Relaxed surfaces of RuZn3 (I4/mmm)

Miller indices refer to the conventional cell with roughly a = 3.8 Å, c = 15.5 Å. A slab's termination, or an adsorbate's site, needn't be the most stable one. Unless it was free, the lattice is the bulk crystal's, which may come from another functional.

A (001) slab (4 Ru and 12 Zn atoms), relaxed in RPBE:
16
Lattice="5.404 0 0 0 5.404 0 0 0 22.2764" pbc="T T F"
Zn 1.351 1.351 7.444
Zn 1.351 4.053 7.444
Zn 5.137 0 9.039
Zn 2.969 2.702 9.039
Ru 2.558 0 9.297
Ru 0.144 2.702 9.297
Zn 1.351 1.351 11.138
Zn 4.053 1.351 11.138
Zn 1.351 4.053 11.138
Zn 4.053 4.053 11.138
Ru 2.558 0 12.979
Ru 0.144 2.702 12.979
Zn 5.137 0 13.238
Zn 2.969 2.702 13.238
Zn 1.351 1.351 14.832
Zn 1.351 4.053 14.832

A (001) slab with H2O added as an adsorbate (2 H, 1 O, 4 Ru and 12 Zn atoms), relaxed in RPBE with the first 10 atoms held:
19
Lattice="5.404 0 0 0 5.404 0 0 0 22.2764" pbc="T T F"
Zn 1.351 1.351 6.194
Zn 1.351 4.053 6.194
Zn 5.137 0 7.789
Zn 2.969 2.702 7.789
Ru 2.558 0 8.047
Ru 0.144 2.702 8.047
Zn 1.351 1.351 9.888
Zn 4.053 1.351 9.888
Zn 1.351 4.053 9.888
Zn 4.053 4.053 9.888
Ru 2.564 0.012 11.713
Ru 0.15 2.685 11.757
Zn 2.958 2.719 11.948
Zn 5.146 0.012 11.995
Zn 1.428 1.365 13.619
Zn 1.345 4.074 13.554
H 3.963 1.859 14.796
O 3.265 1.821 15.483
H 3.284 2.711 15.874

A (001) slab with NH3 added as an adsorbate (3 H, 1 N, 4 Ru and 12 Zn atoms), relaxed in RPBE with the first 10 atoms held:
20
Lattice="5.404 0 0 0 5.404 0 0 0 22.2764" pbc="T T F"
Zn 1.351 1.351 6.194
Zn 1.351 4.053 6.194
Zn 5.137 0 7.789
Zn 2.969 2.702 7.789
Ru 2.558 0 8.047
Ru 0.144 2.702 8.047
Zn 1.351 1.351 9.888
Zn 4.053 1.351 9.888
Zn 1.351 4.053 9.888
Zn 4.053 4.053 9.888
Ru 2.563 0.018 11.71
Ru 0.157 2.674 11.762
Zn 2.954 2.726 11.94
Zn 5.146 0.027 12.01
Zn 1.325 4.084 13.545
Zn 1.463 1.388 13.662
H 3.773 1.913 14.969
N 2.921 1.611 15.46
H 3.121 0.692 15.861
H 2.748 2.267 16.225
